Relaxed surfaces of SiZnF6 (R-3)

Miller indices refer to the conventional cell with roughly a = 4.8 Å, c = 12.8 Å. A slab's termination, or an adsorbate's site, needn't be the most stable one. Unless it was free, the lattice is the bulk crystal's, which may come from another functional.

A (01-12) slab (18 F, 3 Si and 3 Zn atoms), relaxed in r2SCAN+rVV10:
24
Lattice="4.7779 0 0 0 5.1114 0 0 0 24.0413" pbc="T T F"
F 0.55 0.517 6.94
F 3.885 2.083 8.041
F 3.358 4.841 8.07
Si 4.75 0.654 8.434
Zn 2.393 3.228 8.644
F 1.32 1.602 8.922
F 0.773 4.327 8.937
F 4.18 0.806 10.052
F 3.076 3.374 10.494
F 1.041 2.629 11.519
F 1.616 4.955 11.548
Zn 0 0.968 12.021
Si 2.389 3.523 12.021
F 3.162 2.092 12.493
F 3.737 4.418 12.522
F 1.702 3.673 13.547
F 0.598 1.13 13.989
F 3.458 0.334 15.119
F 4.005 2.72 15.104
Zn 2.385 3.818 15.397
Si 0.028 1.281 15.607
F 1.42 2.206 15.971
F 0.893 4.963 16.001
F 4.228 1.418 17.101

A (0001) slab (36 F, 6 Si and 6 Zn atoms), relaxed in r2SCAN+rVV10:
48
Lattice="4.7779 0 0 0 8.2756 0 0 0 26.8493" pbc="T T F"
F 3.026 0.333 8.075
F 0.941 1.434 8.137
F 0.81 4.102 8.089
F 0.772 6.566 8.09
F 3.04 2.727 8.168
F 3.487 5.469 8.209
Zn 4.745 8.148 8.839
Si 0.112 5.225 8.932
Si 2.356 1.587 9.02
F 1.676 0.2 10.028
F 3.749 1.416 10.079
F 4.16 4.266 10.129
F 1.337 5.525 10.088
F 4.035 6.856 10.149
F 1.643 2.574 10.168
Zn 2.385 6.851 11.218
Zn 4.756 2.796 11.308
F 0.576 1.258 12.444
F 3.114 2.962 12.446
F 3.008 5.354 12.428
F 0.796 7.152 12.432
F 0.994 4.073 12.478
F 3.398 8.158 12.459
Si 0 0 13.425
Si 2.389 4.138 13.425
F 1.38 0.118 14.39
F 3.982 1.124 14.418
F 1.77 2.922 14.422
F 3.784 4.202 14.371
F 1.664 5.314 14.403
F 4.202 7.018 14.405
Zn 0.022 5.479 15.541
Zn 2.393 1.425 15.632
F 0.743 1.42 16.701
F 0.618 4.01 16.72
F 3.135 5.702 16.682
F 3.441 2.751 16.761
F 1.028 6.86 16.77
F 3.102 8.076 16.821
Si 2.422 6.688 17.83
Si 4.666 3.05 17.918
Zn 0.033 0.128 18.011
F 1.291 2.806 18.64
F 1.738 5.549 18.682
F 3.837 6.841 18.712
F 4.006 1.71 18.76
F 3.968 4.174 18.76
F 1.752 7.942 18.774

A (01-12) slab (30 F, 5 Si and 5 Zn atoms), relaxed in r2SCAN+rVV10 with the first 14 atoms held:
40
Lattice="4.7779 0 0 0 5.1114 0 0 0 31.0083" pbc="T T F"
F 3.148 2.077 12.465
F 3.768 4.39 12.481
F 1.769 3.68 13.588
F 0.62 1.133 13.937
F 3.399 0.424 15.044
F 4.019 2.736 15.06
Si 0 1.29 15.504
Zn 2.389 3.846 15.504
F 0.759 4.955 15.948
F 1.379 2.157 15.964
F 4.158 1.447 17.071
F 3.009 4.012 17.42
F 1.63 0.503 18.543
F 1.01 3.302 18.527
F 0.536 0.523 6.921
F 3.858 2.082 8.017
F 3.34 4.838 8.042
Si 4.727 0.657 8.411
Zn 2.371 3.232 8.634
F 1.29 1.609 8.912
F 0.753 4.335 8.923
F 4.148 0.805 10.027
F 3.035 3.368 10.483
F 1.017 2.649 11.555
F 1.623 4.962 11.572
Zn 4.763 0.963 11.973
Si 2.388 3.522 12.035
Zn 0.015 1.617 19.035
Si 2.39 4.169 18.973
F 3.155 2.73 19.436
F 3.761 5.042 19.453
F 1.743 4.324 20.526
F 0.63 1.775 20.981
F 3.488 0.972 22.096
F 4.024 3.357 22.085
Zn 2.407 4.46 22.374
Si 0.051 1.923 22.597
F 0.92 0.498 22.992
F 1.438 2.854 22.966
F 4.242 2.058 24.087
